Relaxed crystal structures

NaLuSi (F-43m), relaxed in r2SCAN:
{"group": "F-43m", "cell": {"a": 6.741}, "sites": [["Na", "4b", 0.5, 0.5, 0.5], ["Lu", "4a", 0, 0, 0], ["Si", "4c", 0.25, 0.25, 0.25]]}

NaLuSn (F-43m), relaxed in r2SCAN:
{"group": "F-43m", "cell": {"a": 7.157}, "sites": [["Na", "4b", 0.5, 0.5, 0.5], ["Lu", "4a", 0, 0, 0], ["Sn", "4c", 0.25, 0.25, 0.25]]}

NaHgP (P63/mmc), relaxed in r2SCAN:
{"group": "P6_3/mmc", "cell": {"a": 4.346, "c": 8.436}, "sites": [["Na", "2a", 0, 0, 0], ["Hg", "2c", "1/3", "2/3", 0.25], ["P", "2d", "1/3", "2/3", 0.75]]}

NaLuGe (F-43m), relaxed in r2SCAN:
{"group": "F-43m", "cell": {"a": 6.757}, "sites": [["Na", "4b", 0.5, 0.5, 0.5], ["Lu", "4a", 0, 0, 0], ["Ge", "4c", 0.25, 0.25, 0.25]]}
